Relaxed structures from a DFT study of N on O's site in amorphous In2O3

They can include metastable forms and reference structures, such as a clean host or a free molecule. Learned potentials proposed many of the starting structures, and made any amorphous part.

A periodic cell (In72NO107, charge -1), relaxed in HSE06:
180
Lattice="13.4489 0 0 0 13.4489 0 0 0 13.4489" pbc="T T T"
O 9.055 3.888 0.216
In 2.33 7.639 0.215
In 4.961 10.127 0.218
In 2.23 12.483 0.25
In 13.292 10.438 0.413
O 9.68 0.581 0.484
O 6.735 1.671 0.521
O 3.886 6.33 0.645
O 12.146 1.667 0.948
In 10.689 8.314 0.863
O 3.362 0.598 1.096
O 7.058 7.452 1.071
In 8.492 11.932 1.095
In 7.938 5.476 1.198
O 6.963 10.488 1.16
O 3.53 11.269 1.193
In 11.607 13.089 1.225
In 10.2 2.532 1.281
O 1.393 9.169 1.338
O 0.991 6.374 1.404
O 0.424 12.336 1.42
In 2.157 2.197 1.568
In 12.681 5.04 1.615
O 3.51 3.793 1.756
O 4.54 8.912 1.888
O 12.23 9.455 1.964
O 10.332 11.603 1.956
O 11.614 6.765 2.052
O 0.681 3.636 2.219
In 5.055 6.974 2.215
In 7.272 1.411 2.554
O 6.158 5.089 2.559
In 7.444 9.036 2.557
O 9.525 8.671 2.693
In 2.879 9.968 2.726
O 7.693 12.897 2.745
O 11.332 3.695 2.754
In 0.005 7.893 2.793
O 8.846 2.627 2.884
In 2.008 5.173 2.909
In 12.805 2.265 3.228
O 8.869 5.611 3.168
O 1.346 1.255 3.313
O 11.99 0.293 3.389
In 10.992 10.22 3.429
In 4.762 3.78 3.454
In 0.558 12.755 3.525
O 5.602 1.946 3.634
O 3.533 6.378 3.636
In 10.381 6.969 3.834
O 0.258 5.95 3.869
O 6.426 7.624 3.865
O 2.127 11.534 4.048
O 1.404 8.771 4.069
In 9.82 3.812 4.34
In 7.075 5.741 4.372
O 7.318 10.087 4.43
O 12.733 11.259 4.402
O 2.904 3.694 4.471
O 11.837 8.41 4.46
O 3.906 9.63 4.585
In 7.604 12.196 4.751
O 9.837 11.232 4.857
O 5.491 12.537 4.891
O 13.359 3.049 5.147
In 2.881 7.694 5.18
In 11.449 12.707 5.25
In 1.821 1.993 5.28
O 5.509 4.561 5.345
O 10.958 5.42 5.321
O 7.701 0.76 5.436
In 5.704 9.056 5.407
In 5.567 1.03 5.507
In 0.835 10.194 5.539
In 3.684 11.784 5.481
O 10.441 2.244 5.615
O 0.125 0.24 5.727
O 8.228 4.637 5.722
In 13.211 5.252 5.716
O 9.494 7.737 5.713
In 8.775 9.704 6.048
O 3.351 0.644 6.065
In 3.535 4.704 6.295
O 1.963 6.026 6.348
O 4.686 7.39 6.282
In 11.503 8.309 6.542
In 12.131 2.314 6.811
O 2.012 8.79 6.804
O 2.033 11.428 6.843
In 9.081 1.25 6.948
O 12.758 9.9 6.927
O 4.764 10.623 6.945
O 7.859 11.43 6.865
In 9.4 5.91 6.996
O 10.568 13.061 7.028
O 2.356 3.043 7.102
O 7.105 8.727 7.071
O 5.517 2.185 7.244
In 6.62 4.039 7.155
O 12.902 6.873 7.179
O 12.87 4.158 7.545
In 1.006 13.115 7.528
O 10.187 10.02 7.799
O 4.765 4.986 7.987
In 5.712 7.174 8.035
In 3.643 1.593 8.121
O 7.449 5.89 8.07
In 1.381 7.274 8.086
O 8.062 2.853 8.157
O 10.489 7.345 8.249
In 3.24 9.883 8.155
In 6.473 10.517 8.19
O 0.021 1.513 8.256
O 10.76 1.812 8.435
O 10.257 4.684 8.45
In 9.313 11.96 8.437
O 8.174 0.217 8.575
In 0.989 3.405 8.764
In 11.999 5.721 8.788
In 12.27 10.353 8.843
O 2.401 0.121 9.02
O 5.256 8.975 9.062
O 13.163 12.214 9.057
In 6.806 1.567 9.336
O 0.826 5.641 9.273
O 2.778 8.155 9.418
In 9.342 8.702 9.37
In 9.67 3.071 9.636
In 11.953 0.602 9.668
O 4.907 1.018 9.741
O 2.942 3.008 9.659
O 8.211 10.465 9.692
O 5.865 11.788 9.689
O 0.199 9.042 9.794
O 2.741 11.049 9.905
In 4.444 4.507 10.03
In 7.474 5.604 10.184
O 5.505 6.435 10.19
O 6.351 3.725 10.32
O 10.462 12.561 10.31
O 11.024 9.523 10.382
In 4.157 12.629 10.39
O 8.295 7.468 10.714
In 1.143 12.545 10.653
O 0.477 3.472 10.873
O 11.756 6.126 10.864
In 4.76 8.221 10.922
O 8.952 4.44 11.049
In 1.944 9.392 11.031
O 8.07 1.682 11.085
O 13.364 0.665 11.192
O 10.931 2.014 11.23
In 12.507 8.002 11.191
In 1.15 5.377 11.31
In 6.98 11.263 11.326
In 2.53 2.174 11.526
O 3.175 4.946 11.64
O 2.753 0.019 11.799
In 9.568 0.453 11.826
In 10.477 10.835 11.932
O 0.975 7.293 11.982
O 6.318 9.382 12.043
In 10.411 5.192 12.317
O 1.16 11.103 12.254
In 12.801 2.36 12.412
In 7.377 3.128 12.4
N 3.507 8.941 12.386
O 8.602 12.05 12.376
O 5.343 12.324 12.366
O 4.397 2.546 12.463
In 7.924 8.148 12.693
O 12.094 8.978 12.874
O 11.863 11.859 12.995
O 6.476 4.827 13.127
O 9.381 9.526 13.145
O 1.329 2.348 13.158
O 12.036 4.289 13.211
In 5.018 0.725 13.329
In 4.396 4.489 13.36
O 9.463 6.687 13.414
